Relaxed surfaces of Nb10Ge7 (P-31m)

Miller indices refer to the conventional cell with roughly a = 7.8 Å, c = 5.4 Å. A slab's termination, or an adsorbate's site, needn't be the most stable one. Unless it was free, the lattice is the bulk crystal's, which may come from another functional.

A (3-1-21) slab (35 Ge and 50 Nb atoms), relaxed in r2SCAN:
85
Lattice="9.4868 0 0 2.9134 12.9876 0 0 0 25.6905" pbc="T T F"
Ge 7.619 11.823 7.527
Ge 2.903 12.882 7.561
Nb 6.171 2.99 7.82
Ge 7.424 7.775 7.998
Nb 9.713 2.435 8.077
Ge 10.533 4.98 8.071
Nb 4.599 7.909 8.081
Ge 5.009 5.27 8.173
Ge 1.915 8.291 8.208
Nb 3.006 3.122 8.276
Nb 7.082 0 8.502
Nb 2.362 0.148 8.506
Nb 9.332 9.931 8.463
Nb 7.829 4.986 8.579
Ge 4.735 1.171 8.884
Nb 6.12 9.947 8.986
Nb 2.92 10.7 8.986
Nb 9.395 6.889 9.631
Ge 7.753 2.429 9.769
Nb 2.98 6.275 9.751
Nb 6.093 6.953 10.307
Nb 7.644 11.754 10.257
Nb 9.454 0.475 10.455
Nb 10.039 3.744 10.523
Nb 5.61 3.895 10.501
Ge 4.118 8.791 10.526
Ge 10.374 11.42 10.5
Ge 3.091 3.819 10.591
Ge 4.909 11.737 10.648
Ge 8.073 9.067 10.659
Nb 10.842 8.776 10.915
Nb 3.074 1.296 11.11
Nb 6.229 0.739 11.315
Ge 7.896 5.199 11.304
Ge 10.819 6.24 11.944
Nb 2.896 10.607 12.146
Nb 6.137 10.019 12.319
Nb 7.794 2.636 12.454
Ge 1.006 2.149 12.678
Nb 9.143 10.659 12.72
Nb 3.608 7.538 12.83
Ge 6.125 7.575 12.845
Ge 7.194 12.524 12.832
Ge 5.057 2.625 12.858
Nb 8.643 7.611 12.861
Ge 8.331 0.012 13.013
Nb 3.108 4.49 12.971
Nb 4.457 12.513 13.236
Nb 6.114 5.13 13.371
Nb 9.355 4.543 13.544
Ge 10.919 8.909 13.747
Nb 3.108 1.422 14.375
Ge 4.355 9.95 14.387
Nb 6.263 0.866 14.58
Nb 10.896 6.373 14.775
Ge 7.342 3.413 15.043
Ge 4.178 6.082 15.032
Ge 9.16 11.33 15.099
Nb 9.37 1.686 15.235
Ge 1.877 3.729 15.19
Ge 8.133 6.358 15.164
Nb 6.641 11.254 15.189
Nb 11.699 11.405 15.168
Nb 4.607 3.395 15.434
Nb 6.158 8.196 15.384
Nb 9.271 8.874 15.94
Ge 4.498 12.72 15.921
Nb 2.856 8.26 16.06
Nb 9.331 4.449 16.705
Nb 6.131 5.202 16.705
Ge 4.602 0.99 16.806
Nb 4.422 10.163 17.112
Nb 6.976 2.014 17.185
Nb 2.256 2.162 17.189
Nb 2.919 5.218 17.227
Nb 9.245 12.027 17.414
Ge 10.336 6.858 17.482
Ge 7.242 9.879 17.517
Nb 7.652 7.24 17.61
Ge 11.205 10.17 17.619
Nb 12.025 12.715 17.614
Ge 4.827 7.374 17.693
Nb 6.08 12.16 17.871
Ge 9.347 2.267 18.129
Ge 4.632 3.326 18.164

A (10-10) slab (14 Ge and 20 Nb atoms), relaxed in r2SCAN:
34
Lattice="5.3903 0 0 0 7.8067 0 0 0 26.8274" pbc="T T F"
Ge 4.119 1.581 7.331
Ge 1.272 6.225 7.331
Nb 0 3.903 7.92
Nb 2.695 3.903 7.883
Nb 1.544 1.07 8.201
Nb 3.846 6.737 8.201
Ge 0 0 9.914
Nb 3.908 2.052 10.063
Ge 1.324 3.027 10.058
Ge 4.066 4.779 10.058
Nb 1.482 5.755 10.063
Nb 1.442 1.003 11.785
Nb 3.948 6.804 11.785
Nb 0 3.903 12.298
Nb 2.695 3.903 12.294
Ge 4.055 1.532 12.692
Ge 1.335 6.275 12.692
Ge 1.335 2.372 14.135
Ge 4.055 5.435 14.135
Nb 0 0 14.529
Nb 2.695 0 14.534
Nb 3.948 2.901 15.042
Nb 1.442 4.906 15.042
Ge 4.066 0.876 16.769
Nb 1.482 1.852 16.765
Nb 3.908 5.955 16.765
Ge 1.324 6.931 16.769
Ge 0 3.903 16.913
Nb 3.846 2.833 18.626
Nb 1.544 4.973 18.626
Nb 0 0 18.907
Nb 2.695 0 18.945
Ge 1.272 2.322 19.496
Ge 4.119 5.485 19.496

A (21-31) slab (35 Ge and 50 Nb atoms), relaxed in r2SCAN with the first 30 atoms held:
85
Lattice="9.4868 0 0 -2.9134 12.9876 0 0 0 25.9913" pbc="T T F"
Ge 5.923 0.738 10.936
Nb 8.1 2.331 10.893
Nb 7.281 5.811 10.933
Ge -0.202 11.064 11.04
Nb 6.573 10.641 11.238
Nb 4.748 3.393 11.54
Nb 1.681 2.614 11.623
Ge 0.095 7.027 11.674
Ge 3.361 7.575 12.008
Ge 6.628 8.122 12.342
Nb 5.042 12.535 12.393
Nb 1.975 11.756 12.476
Nb 0.149 4.508 12.778
Ge 6.925 4.085 12.976
Ge 3.713 1.424 13.081
Nb -0.558 9.338 13.083
Nb -1.377 12.818 13.123
Ge 2.86 4.525 13.245
Nb 5.037 6.119 13.202
Nb 4.218 9.599 13.242
Ge -0.352 1.864 13.349
Nb 6.424 1.441 13.547
Nb 1.685 7.18 13.849
Nb -1.382 6.401 13.932
Ge 6.519 10.814 13.983
Ge 0.299 11.362 14.317
Nb 4.893 3.335 14.702
Ge 3.565 11.909 14.651
Nb 1.825 2.556 14.785
Nb 6.573 8.295 15.087
Ge 3.076 0.628 7.75
Ge 7.92 1.808 7.78
Nb 1.646 4.872 8
Nb 8.308 4.435 8.054
Ge 0.501 9.652 8.307
Ge 6.933 6.838 8.411
Nb 3.31 9.828 8.373
Ge 5.98 10.137 8.542
Nb 5.4 1.596 8.594
Ge 2.798 7.267 8.574
Nb 0.792 2.019 8.815
Nb -1.402 11.741 8.756
Nb 4.645 5.429 8.905
Nb 0.134 6.889 8.965
Ge 3.208 3.145 9.242
Nb 1.769 11.854 9.295
Nb 4.948 12.61 9.258
Ge 6.396 3.77 9.569
Nb -1.456 8.798 9.984
Nb 5.01 8.029 10.063
Ge 0.214 4.396 10.164
Nb 3.208 0.694 10.524
Ge 0.49 0.29 10.722
Nb 1.707 9.013 10.736
Nb 2.563 5.543 10.755
Ge 3.834 10.663 10.798
Ge 0.665 5.237 15.324
Ge 3.855 7.928 15.284
Nb 8.761 0.231 15.413
Nb 7.972 3.631 15.509
Nb 3.972 0.426 15.576
Ge 6.088 5.66 15.596
Ge -0.193 8.277 15.553
Nb 1.925 9.933 15.633
Nb 3.384 5.288 15.792
Ge 6.338 1.548 16.144
Nb 5.141 10.166 16.35
Nb -1.366 10.958 16.258
Ge 0.162 2.247 16.857
Nb -1.253 6.268 17.027
Nb 1.901 7.082 17.022
Ge 3.339 2.886 17.122
Nb 1.923 0.573 17.437
Nb 3.491 12.047 17.375
Nb 5.864 3.899 17.509
Nb 5.074 7.195 17.541
Nb 1.089 4.478 17.715
Ge 7.246 8.773 17.744
Ge 0.814 11.728 17.782
Ge 6.184 12.16 17.915
Nb 0.453 9.168 17.959
Ge 3.202 9.27 18.044
Nb 4.929 1.126 18.325
Nb 7.658 1.539 18.284
Ge 3.509 5.304 18.557
